Relaxed structures: P41212 Ti5Si4(001) on Fm-3m TaN(100)

1 cell of Ti5Si4(001) on 5 of TaN(100), with [010] along [01-3]; the film is strained by +3.9% and +3.9% in the plane and −1.6% along its normal. The learned potential PET-MAD placed the film on the substrate, for up to three pairs of terminations. DFT then relaxed up to 6 Å on each side of the interface, with the rest of the substrate held and the rest of the film rigid, and the same atoms of each slab alone.

The interface (30 N, 16 Si, 30 Ta and 20 Ti atoms), relaxed in r2SCAN+rVV10:
96
Lattice="3.1032 6.2063 0 -6.2063 3.1032 0 0 0 38.4" pbc="T T F"
N -3.381 3.003 7.131
N -0.277 3.003 7.131
N -3.381 6.106 7.131
N -0.277 6.106 7.131
N 2.826 6.106 7.131
Ta -1.831 1.448 7.493
Ta -4.934 4.551 7.493
Ta -1.831 4.551 7.493
Ta 1.272 4.551 7.493
Ta -1.831 7.654 7.493
Ta -3.341 3.025 9.418
Ta -0.238 3.025 9.418
Ta -3.341 6.128 9.418
Ta -0.238 6.128 9.418
Ta 2.865 6.128 9.418
N -1.789 1.476 9.669
N -4.892 4.58 9.669
N -1.789 4.58 9.669
N 1.314 4.58 9.669
N -1.789 7.683 9.669
N -3.404 3.011 11.673
N -0.301 3.011 11.673
N -3.404 6.114 11.673
N -0.301 6.114 11.673
N 2.802 6.114 11.673
Ta -1.844 1.462 11.884
Ta -4.947 4.565 11.884
Ta -1.844 4.565 11.884
Ta 1.259 4.565 11.884
Ta -1.844 7.668 11.884
Ta -0.154 2.832 13.837
Ta -3.369 2.841 13.89
Ta 2.978 6.017 13.888
Ta -3.271 6.112 13.904
Ta -0.308 6.127 13.896
N -1.767 4.413 14.027
N 1.278 4.557 14.107
N -1.735 1.34 14.179
N -4.788 4.489 14.26
N -1.79 7.613 14.463
N -0.263 3.037 16.117
Ta -1.794 4.674 16.134
N -3.387 6.017 16.196
N 2.857 6.005 16.218
N -0.13 6.079 16.188
N -3.35 3.003 16.269
Ta 1.353 4.422 16.308
Ta -1.702 1.46 16.402
Ta -5.007 4.518 16.472
Ta -1.782 7.59 16.555
N -1.748 4.417 18.17
N 1.29 4.535 18.347
Ta -0.394 6.153 18.428
Ta -3.211 2.825 18.471
Ta -0.289 2.841 18.453
Ta -3.139 6.094 18.472
Ta 2.91 6.187 18.546
N -1.837 1.284 18.627
N -4.695 4.514 18.585
N -1.799 7.757 18.888
Ti 1.113 4.589 20.296
Ti -4.461 4.707 20.588
Si -1.367 5.15 20.75
Ti -2.301 7.482 21.036
Si -0.534 0.357 21.216
Ti -0.888 2.86 21.661
Si -3.432 2.707 22.078
Si 1.591 3.349 22.409
Ti 0.545 6.021 22.726
Ti -2.439 5.047 23.035
Ti -5.389 4.058 23.497
Si -1.497 7.469 23.712
Si -0.201 3.69 24.058
Ti -2.438 2.548 24.474
Ti -3.901 7.199 24.66
Si 1.901 6.546 25.082
Si -3.615 4.689 25.299
Ti -0.859 5.639 25.663
Ti -1.857 8.646 26.049
Ti 0.229 2.361 26.429
Si -2.552 1.454 26.779
Si -3.229 6.391 27.012
Ti 1.846 5.488 27.495
Ti -2.827 3.892 27.555
Si -0.386 4.27 28.11
Si -5.373 3.662 28.27
Ti -1.217 7.072 28.576
Ti -1.397 1.843 29.006
Ti -4.581 5.972 29.518
Si 0.768 5.557 29.819
Si -3.648 3.282 29.897
Ti -1.443 4.378 30.504
Ti -3.058 9.101 30.574
Si -2.422 6.676 30.943
Ti 0.04 7.48 31.25
Si -0.51 2.16 31.378

The strained slab of P41212 Ti5Si4(001) alone (16 Si and 20 Ti atoms), relaxed in r2SCAN+rVV10:
36
Lattice="3.1032 6.2063 0 -6.2063 3.1032 0 0 0 25.6" pbc="T T F"
Ti 1.192 4.757 7.2
Si -1.27 5.332 7.628
Ti -4.044 4.642 7.811
Si -0.323 0.519 7.951
Ti -2.405 7.516 8.47
Ti -0.832 2.95 8.579
Si -3.326 2.645 9.164
Si 1.612 3.434 9.302
Ti 0.739 6.025 9.592
Ti -2.352 5.061 10.027
Ti -5.308 4.129 10.466
Si -1.333 7.444 10.789
Si -0.082 3.736 11.005
Ti -2.273 2.57 11.503
Ti -3.769 7.199 11.608
Si 2.037 6.544 12.067
Si -3.505 4.697 12.289
Ti -0.731 5.646 12.658
Ti -4.832 2.447 13.043
Ti 0.357 2.368 13.424
Si -2.424 1.461 13.773
Si -3.102 6.398 14.006
Ti -2.699 3.9 14.549
Ti 1.974 5.496 14.49
Si -0.259 4.278 15.105
Si -5.245 3.669 15.265
Ti -1.089 7.079 15.57
Ti -1.269 1.85 16.001
Ti -4.453 5.979 16.512
Si 0.896 5.565 16.814
Si -3.521 3.289 16.892
Ti -1.315 4.385 17.498
Ti -2.931 9.109 17.569
Si -2.294 6.683 17.938
Ti 0.168 7.487 18.245
Si -0.383 2.167 18.373

The interface (30 N, 16 Si, 30 Ta and 20 Ti atoms), relaxed in r2SCAN+rVV10:
96
Lattice="3.1032 6.2063 0 -6.2063 3.1032 0 0 0 38.4" pbc="T T F"
N -3.381 3.003 7.225
N -0.277 3.003 7.225
N -3.381 6.106 7.225
N -0.277 6.106 7.225
N 2.826 6.106 7.225
Ta -1.831 1.448 7.586
Ta -4.934 4.551 7.586
Ta -1.831 4.551 7.586
Ta 1.272 4.551 7.586
Ta -1.831 7.654 7.586
Ta -3.341 3.025 9.511
Ta -0.238 3.025 9.511
Ta -3.341 6.128 9.511
Ta -0.238 6.128 9.511
Ta 2.865 6.128 9.511
N -1.789 1.476 9.762
N -4.892 4.58 9.762
N -1.789 4.58 9.762
N 1.314 4.58 9.762
N -1.789 7.683 9.762
N -3.404 3.011 11.766
N -0.301 3.011 11.766
N -3.404 6.114 11.766
N -0.301 6.114 11.766
N 2.802 6.114 11.766
Ta -1.844 1.462 11.977
Ta -4.947 4.565 11.977
Ta -1.844 4.565 11.977
Ta 1.259 4.565 11.977
Ta -1.844 7.668 11.977
Ta -6.155 3.178 13.949
Ta -3.09 3.178 13.944
Ta 0.013 6.24 13.948
Ta 0.04 3.158 13.973
Ta -3.075 6.263 13.961
N -1.559 1.596 14.27
N -1.557 4.696 14.305
N 1.586 4.72 14.267
N -1.541 7.814 14.267
N -4.642 4.714 14.364
N -0.096 3.122 16.227
N -0.159 6.18 16.2
N -3.154 6.313 16.249
N -6.176 3.139 16.289
N -3.129 3.061 16.312
Ta -1.647 1.433 16.406
Ta 1.44 4.732 16.434
Ta -4.627 4.691 16.549
Ta -1.721 4.661 16.488
Ta -1.586 7.782 16.46
Ta 0.211 3.127 18.4
N -1.589 1.735 18.485
N -1.413 4.621 18.542
Ta 0.116 6.207 18.465
Ta 2.87 6.169 18.53
N -1.588 7.733 18.535
N 1.633 4.562 18.642
Ta -3.162 3.269 18.658
Ta -3.16 6.039 18.685
N -4.822 4.557 18.788
Si -1.336 1.981 20.327
Ti -0.972 4.568 20.506
Ti -1.623 7.606 20.5
Ti -5.192 4.414 20.786
Si -3.022 5.579 21.352
Si 0.473 6.533 21.476
Ti 1.776 4.446 21.937
Ti -2.916 2.98 22.026
Si -0.361 3.171 22.662
Si -2.257 8.832 22.688
Ti -1.331 6.039 23.246
Ti -4.327 5.031 23.521
Ti -1.157 0.899 23.889
Si -3.385 7.427 24.298
Si -2.104 3.661 24.465
Ti -4.31 2.523 25.005
Ti 0.382 4.036 25.019
Si -0.012 6.497 25.563
Si 0.638 1.535 25.762
Ti -2.775 5.602 26.136
Ti 2.432 5.512 26.517
Ti -1.694 2.307 26.916
Si -1.349 7.63 27.278
Si 1.052 3.254 27.448
Ti -0.09 5.46 27.985
Ti -4.765 3.843 28.06
Si -2.316 4.237 28.583
Si 2.018 6.717 28.765
Ti -3.17 7.02 29.012
Ti -3.275 1.825 29.555
Ti -0.275 2.876 29.771
Si -1.248 5.59 30.341
Si -5.597 3.096 30.437
Ti -3.483 4.384 30.882
Ti 1.173 5.833 30.963
Si 1.741 3.487 31.237

The strained slab of P41212 Ti5Si4(001) alone (16 Si and 20 Ti atoms), relaxed in r2SCAN+rVV10:
36
Lattice="3.1032 6.2063 0 -6.2063 3.1032 0 0 0 25.6" pbc="T T F"
Si -2.557 2.06 7.094
Ti -1.12 4.35 7.824
Ti -1.868 7.299 7.769
Si -3.402 5.334 8.44
Ti -0.304 1.479 8.491
Si 0.391 6.507 8.726
Ti 1.502 4.29 9.242
Ti -3.168 2.85 9.443
Si -2.535 8.72 9.841
Si -0.691 3.306 10.098
Ti -1.559 5.988 10.413
Ti -4.673 4.961 10.752
Ti -1.446 0.858 11.197
Si -3.643 7.354 11.561
Si -2.387 3.643 11.811
Ti -4.589 2.478 12.253
Ti 0.134 4.02 12.356
Si -0.277 6.464 12.848
Si 0.373 1.503 13.046
Ti -3.04 5.569 13.421
Ti 2.167 5.479 13.802
Ti -1.96 2.274 14.201
Si -1.614 7.597 14.563
Si 0.787 3.221 14.733
Ti -5.03 3.81 15.345
Ti -0.355 5.427 15.27
Si -2.581 4.205 15.868
Si 1.753 6.685 16.05
Ti -3.435 6.987 16.297
Ti -3.54 1.793 16.84
Ti -0.54 2.844 17.055
Si -1.513 5.557 17.626
Si -5.862 3.063 17.722
Ti -3.748 4.351 18.166
Ti 0.908 5.8 18.248
Si 1.476 3.455 18.522

The interface (30 N, 16 Si, 30 Ta and 20 Ti atoms), relaxed in r2SCAN+rVV10:
96
Lattice="3.1032 6.2063 0 -6.2063 3.1032 0 0 0 38.4" pbc="T T F"
N -3.381 3.003 7.09
N -0.277 3.003 7.09
N -3.381 6.106 7.09
N -0.277 6.106 7.09
N 2.826 6.106 7.09
Ta -1.831 1.448 7.452
Ta -4.934 4.551 7.452
Ta -1.831 4.551 7.452
Ta 1.272 4.551 7.452
Ta -1.831 7.654 7.452
Ta -3.341 3.025 9.377
Ta -0.238 3.025 9.377
Ta -3.341 6.128 9.377
Ta -0.238 6.128 9.377
Ta 2.865 6.128 9.377
N -1.789 1.476 9.628
N -4.892 4.58 9.628
N -1.789 4.58 9.628
N 1.314 4.58 9.628
N -1.789 7.683 9.628
N -3.404 3.011 11.632
N -0.301 3.011 11.632
N -3.404 6.114 11.632
N -0.301 6.114 11.632
N 2.802 6.114 11.632
Ta -1.844 1.462 11.843
Ta -4.947 4.565 11.843
Ta -1.844 4.565 11.843
Ta 1.259 4.565 11.843
Ta -1.844 7.668 11.843
Ta -0.042 0.043 13.838
Ta -3.059 3.161 13.84
Ta -0.006 3.172 13.812
Ta -3.079 6.237 13.848
Ta 0 6.262 13.824
N -4.667 4.687 14.046
N -1.571 1.608 14.149
N 1.534 4.683 14.135
N -1.547 7.834 14.08
N -1.54 4.703 14.199
N -3.166 3.114 16.146
N -0.053 3.223 16.148
N -3.314 6.178 16.076
N 0.032 6.291 16.084
N -3.125 9.159 16.147
Ta -4.891 4.62 16.157
Ta -1.633 7.557 16.225
Ta -1.424 1.522 16.318
Ta -1.624 4.744 16.39
Ta 1.435 4.714 16.358
N -4.63 4.714 18.218
Ta -2.991 6.182 18.28
N -1.562 7.793 18.341
Ta -0.129 2.936 18.376
Ta -3.124 3.069 18.355
N 1.554 4.566 18.439
N -1.684 1.493 18.512
Ta -6.148 3.18 18.535
Ta -0.048 6.156 18.462
N -1.577 4.575 18.652
Ti 1.504 4.413 20.39
Si -4.253 3.592 20.632
Ti -1.887 4.808 20.696
Si 0.092 6.421 21.075
Ti -0.449 0.569 21.332
Si -0.308 3.077 21.747
Si -2.565 7.419 21.776
Ti -3.108 2.202 22.547
Ti -4.144 5.205 22.593
Ti 1.129 5.013 23.171
Si -1.734 4.237 23.391
Si -5.521 2.943 23.656
Ti -0.424 2.082 24.142
Ti -1.983 6.653 24.181
Si 0.477 7.025 24.75
Si -4.461 6.328 24.922
Ti -3.543 3.587 25.243
Ti -0.533 4.591 25.681
Ti 2.49 5.607 26.059
Si -1.518 2.185 26.431
Si -2.786 5.955 26.637
Ti -0.591 7.093 27.095
Ti 0.915 2.474 27.207
Si -4.894 3.136 27.703
Si 0.67 5.006 27.917
Ti -2.101 3.995 28.256
Ti -1.121 1.025 28.674
Ti -3.171 7.325 29.091
Si -3.608 1.957 29.391
Si 0.244 3.262 29.554
Ti -4.709 4.186 30.118
Ti -0.029 5.823 30.229
Si -2.462 5.278 30.706
Ti -1.801 2.672 30.92
Si 2.432 6.223 31.033
Ti -1.799 7.734 31.491

The strained slab of P41212 Ti5Si4(001) alone (16 Si and 20 Ti atoms), relaxed in r2SCAN+rVV10:
36
Lattice="3.1032 6.2063 0 -6.2063 3.1032 0 0 0 25.6" pbc="T T F"
Si -4.122 4.496 7.136
Ti 1.268 3.922 7.319
Si 0.439 6.365 7.642
Ti -1.915 5.454 7.995
Ti -0.231 0.797 8.058
Si -0.714 3.221 8.685
Si -2.965 7.64 8.781
Ti -3.441 2.322 9.072
Ti -4.44 5.399 9.573
Ti 0.859 5.186 10.063
Si -2.059 4.355 10.316
Si -5.763 3.102 10.488
Ti -0.715 2.186 11.044
Ti -2.294 6.791 11.108
Si 0.148 7.217 11.563
Si 1.414 3.41 11.832
Ti -3.866 3.749 12.155
Ti -0.845 4.752 12.565
Ti 2.177 5.769 12.943
Si -1.831 2.346 13.315
Si -3.099 6.116 13.521
Ti -0.904 7.254 13.979
Ti 0.603 2.635 14.091
Si -5.207 3.297 14.587
Si 0.357 5.168 14.801
Ti -2.413 4.156 15.14
Ti -1.434 1.186 15.558
Ti -3.484 7.486 15.975
Si -3.921 2.119 16.275
Si -0.069 3.423 16.438
Ti -5.022 4.347 17.002
Ti -0.342 5.984 17.113
Si -2.774 5.439 17.59
Ti -2.114 2.833 17.804
Si 2.119 6.384 17.917
Ti -2.112 7.896 18.375
